Relaxed structures: R-3m RbYS2(11-20) on Fd-3m Si(111)

2 cells of RbYS2(11-20) on 8 of Si(111), with [1-10-1] along [10-1]; the film is strained by −0.7% and −3.7% in the plane and +1.1% along its normal. The learned potential PET-MAD placed the film on the substrate, for up to three pairs of terminations. DFT then relaxed up to 6 Å on each side of the interface, with the rest of the substrate held and the rest of the film rigid, and the same atoms of each slab alone.

The interface (8 H, 18 Rb, 36 S, 128 Si and 18 Y atoms), relaxed in r2SCAN+rVV10:
208
Lattice="-7.6806 0 0 3.8403 -13.3032 0 0 0 57.6" pbc="T T F"
H -3.829 -13.297 7.222
H 0.012 -13.297 7.222
H -1.909 -9.972 7.222
H 1.932 -9.972 7.222
H -3.829 -6.646 7.222
H 0.012 -6.646 7.222
H -5.749 -3.32 7.222
H -1.909 -3.32 7.222
Si -3.832 -13.299 8.715
Si 0.009 -13.299 8.715
Si -1.912 -9.973 8.715
Si 1.929 -9.973 8.715
Si -3.832 -6.648 8.715
Si 0.009 -6.648 8.715
Si -5.752 -3.322 8.715
Si -1.912 -3.322 8.715
Si -1.913 -12.192 9.471
Si 1.928 -12.192 9.471
Si -3.833 -8.866 9.471
Si 0.008 -8.866 9.471
Si -5.753 -5.54 9.471
Si -1.913 -5.54 9.471
Si -3.833 -2.215 9.471
Si 0.008 -2.215 9.471
Si -1.911 -12.191 11.82
Si 1.929 -12.191 11.82
Si -3.831 -8.865 11.82
Si 0.009 -8.865 11.82
Si -5.751 -5.539 11.82
Si -1.911 -5.539 11.82
Si -3.831 -2.214 11.82
Si 0.009 -2.214 11.82
Si -3.831 -11.083 12.6
Si 0.01 -11.083 12.6
Si -1.911 -7.757 12.6
Si 1.93 -7.757 12.6
Si -3.831 -4.431 12.6
Si 0.01 -4.431 12.6
Si -5.751 -1.106 12.6
Si -1.911 -1.106 12.6
Si -3.84 -11.086 14.947
Si 0 -11.086 14.947
Si -1.92 -7.76 14.947
Si 1.92 -7.76 14.947
Si -3.84 -4.434 14.947
Si 0 -4.434 14.947
Si -5.76 -1.109 14.947
Si -1.92 -1.109 14.947
Si -1.92 -9.977 15.731
Si 1.92 -9.977 15.731
Si -3.84 -6.652 15.731
Si 0 -6.652 15.731
Si -5.76 -3.326 15.731
Si -1.92 -3.326 15.731
Si -3.84 0 15.731
Si 0 0 15.731
Si -1.92 -9.977 18.082
Si 1.92 -9.977 18.082
Si -3.84 -6.652 18.082
Si 0 -6.652 18.082
Si -5.76 -3.326 18.082
Si -1.92 -3.326 18.082
Si -3.84 0 18.082
Si 0 0 18.082
Si -1.92 -12.195 18.866
Si 1.92 -12.195 18.866
Si -3.84 -8.869 18.866
Si 0 -8.869 18.866
Si -5.76 -5.543 18.866
Si -1.92 -5.543 18.866
Si -3.84 -2.217 18.866
Si 0 -2.217 18.866
Si -1.92 -12.195 21.218
Si 1.92 -12.195 21.218
Si -3.84 -8.869 21.218
Si 0 -8.869 21.218
Si -5.76 -5.543 21.218
Si -1.92 -5.543 21.218
Si -3.84 -2.217 21.218
Si 0 -2.217 21.218
Si -3.84 -11.086 22.002
Si 0 -11.086 22.002
Si -1.92 -7.76 22.002
Si 1.92 -7.76 22.002
Si -3.84 -4.434 22.002
Si 0 -4.434 22.002
Si -5.76 -1.109 22.002
Si -1.92 -1.109 22.002
Si -3.84 -11.086 24.354
Si 0 -11.086 24.354
Si -1.92 -7.76 24.354
Si 1.92 -7.76 24.354
Si -3.84 -4.434 24.354
Si 0 -4.434 24.354
Si -5.76 -1.109 24.354
Si -1.92 -1.109 24.354
Si -1.92 -9.977 25.137
Si 1.92 -9.977 25.137
Si -3.84 -6.652 25.137
Si 0 -6.652 25.137
Si -5.76 -3.326 25.137
Si -1.92 -3.326 25.137
Si -3.84 0 25.137
Si 0 0 25.137
Si -3.791 -13.289 27.483
Si -1.956 -9.973 27.497
Si 1.874 -9.995 27.491
Si -3.855 -6.662 27.507
Si -0.039 -6.622 27.488
Si -5.707 -3.307 27.492
Si -1.906 -3.339 27.492
Si -3.784 -0.006 27.495
Si -0.04 -8.839 28.23
Si -5.776 -5.531 28.238
Si 0.028 -2.213 28.209
Si -1.853 -12.192 28.269
Si 1.976 -12.205 28.304
Si -3.916 -8.888 28.304
Si -1.963 -5.537 28.345
Si -3.776 -2.207 28.331
Si -0.16 -8.843 30.548
Si 0.113 -2.216 30.527
Si -1.67 -12.158 30.603
Si -5.867 -5.431 30.573
Si 1.956 -12.135 30.678
Si -3.905 -8.825 30.7
Si -1.971 -5.59 30.725
Si -3.785 -2.163 30.719
Si -3.667 -11.156 31.323
Si 1.692 -7.642 31.319
Si -3.939 -4.41 31.432
Si -1.739 -1.08 31.407
Si -0.066 -4.376 31.508
Si -5.71 -1.055 31.479
Si 0.143 -10.901 31.557
Si -2.02 -7.827 31.605
S -3.053 -11.341 33.484
S 1.201 -7.407 33.498
S -4.423 -4.292 33.624
S -1.243 -1.13 33.612
Y -6.687 -2.698 33.674
Y -4.63 -9.268 33.757
Rb -0.068 -12.888 33.896
Rb -1.74 -5.855 34.041
Rb -0.884 -9.392 34.983
Y -3.913 -12.698 35.685
S 1.848 -10.793 35.696
Y -5.582 -5.974 35.694
S -3.59 -7.832 35.758
S 0.079 -4.209 35.8
Rb -2.825 -2.689 35.807
S -5.717 -1.162 35.773
S -2.734 -11.166 37.642
S 0.94 -7.512 37.645
Rb 0.03 -12.603 37.731
Y -4.739 -9.342 37.745
Rb -1.809 -6.045 37.788
S -4.579 -4.495 37.762
Y -6.652 -2.677 37.78
S -1.057 -0.876 37.765
Y -3.773 -12.663 39.783
S 1.876 -10.854 39.784
Rb -0.894 -9.333 39.783
S -3.663 -7.813 39.783
Y -5.693 -6.011 39.783
S -0.044 -4.202 39.784
Rb -2.814 -2.681 39.783
S -5.583 -1.162 39.783
Rb 0.066 -12.659 41.83
S -2.703 -11.139 41.83
Y -4.733 -9.337 41.83
S 0.916 -7.528 41.831
Rb -1.854 -6.007 41.83
S -4.623 -4.487 41.83
Y -6.653 -2.685 41.83
S -1.004 -0.876 41.831
Y -3.773 -12.663 43.876
S 1.876 -10.854 43.878
Rb -0.894 -9.333 43.877
S -3.663 -7.813 43.877
Y -5.693 -6.011 43.876
S -0.044 -4.202 43.878
Rb -2.814 -2.681 43.877
S -5.583 -1.162 43.877
Rb 0.068 -12.661 45.89
S -2.724 -11.141 45.937
Y -4.732 -9.335 45.857
S 0.939 -7.528 45.939
Rb -1.852 -6.009 45.89
S -4.644 -4.49 45.937
Y -6.652 -2.684 45.857
S -0.981 -0.877 45.939
S 1.815 -10.93 47.923
S -3.597 -7.741 47.918
S -0.105 -4.278 47.923
S -5.517 -1.089 47.918
Y -3.77 -12.661 48.113
Rb -0.89 -9.337 48.058
Y -5.69 -6.01 48.113
Rb -2.81 -2.685 48.058
Y -4.729 -9.338 49.629
Y -6.649 -2.686 49.629
S -2.8 -11.009 50.072
S 1.023 -7.665 50.067
S -4.721 -4.358 50.072
S -0.897 -1.014 50.067
Rb 0.068 -12.664 50.394
Rb -1.852 -6.012 50.394

The strained slab of R-3m RbYS2(11-20) alone (18 Rb, 36 S and 18 Y atoms), relaxed in r2SCAN+rVV10:
72
Lattice="-7.6806 0 0 3.8403 -13.3032 0 0 0 30.24" pbc="T T F"
Rb 0.094 -12.62 6.56
Rb -1.829 -5.979 6.551
S -2.785 -10.983 6.887
S 1.041 -7.639 6.894
S -4.702 -4.332 6.892
S -0.881 -0.988 6.898
Y -4.709 -9.308 7.33
Y -6.631 -2.658 7.333
Y -3.752 -12.636 8.849
Rb -0.873 -9.313 8.91
Y -5.671 -5.983 8.852
Rb -2.796 -2.661 8.917
S 1.837 -10.899 9.039
S -3.577 -7.715 9.043
S -0.086 -4.247 9.042
S -5.5 -1.063 9.044
S -2.704 -11.116 11.02
S 0.958 -7.499 11.017
S -4.623 -4.465 11.021
S -0.963 -0.847 11.018
Rb 0.089 -12.627 11.07
Y -4.712 -9.309 11.096
Rb -1.831 -5.982 11.071
Y -6.633 -2.657 11.097
Y -3.751 -12.637 13.078
S 1.897 -10.828 13.08
Rb -0.873 -9.307 13.079
S -3.642 -7.787 13.079
Y -5.671 -5.985 13.078
S -0.023 -4.176 13.08
Rb -2.793 -2.656 13.079
S -5.562 -1.136 13.079
Rb 0.087 -12.633 15.126
S -2.682 -11.113 15.125
Y -4.712 -9.311 15.125
S 0.937 -7.502 15.127
Rb -1.833 -5.981 15.126
S -4.602 -4.462 15.125
Y -6.632 -2.659 15.125
S -0.983 -0.851 15.127
Y -3.751 -12.637 17.172
S 1.897 -10.828 17.174
Rb -0.873 -9.307 17.172
S -3.642 -7.787 17.172
Y -5.671 -5.985 17.172
S -0.023 -4.176 17.174
Rb -2.793 -2.656 17.172
S -5.562 -1.136 17.172
Rb 0.09 -12.635 19.185
S -2.703 -11.116 19.232
Y -4.711 -9.31 19.152
S 0.96 -7.503 19.235
Rb -1.831 -5.983 19.185
S -4.623 -4.464 19.232
Y -6.631 -2.658 19.152
S -0.96 -0.851 19.235
S 1.836 -10.904 21.219
S -3.576 -7.715 21.213
S -0.084 -4.252 21.219
S -5.496 -1.064 21.213
Y -3.748 -12.636 21.408
Rb -0.868 -9.311 21.354
Y -5.668 -5.984 21.408
Rb -2.789 -2.659 21.354
Y -4.708 -9.312 22.924
Y -6.628 -2.66 22.924
S -2.779 -10.984 23.367
S 1.044 -7.639 23.363
S -4.699 -4.332 23.367
S -0.876 -0.988 23.363
Rb 0.09 -12.638 23.689
Rb -1.83 -5.987 23.689
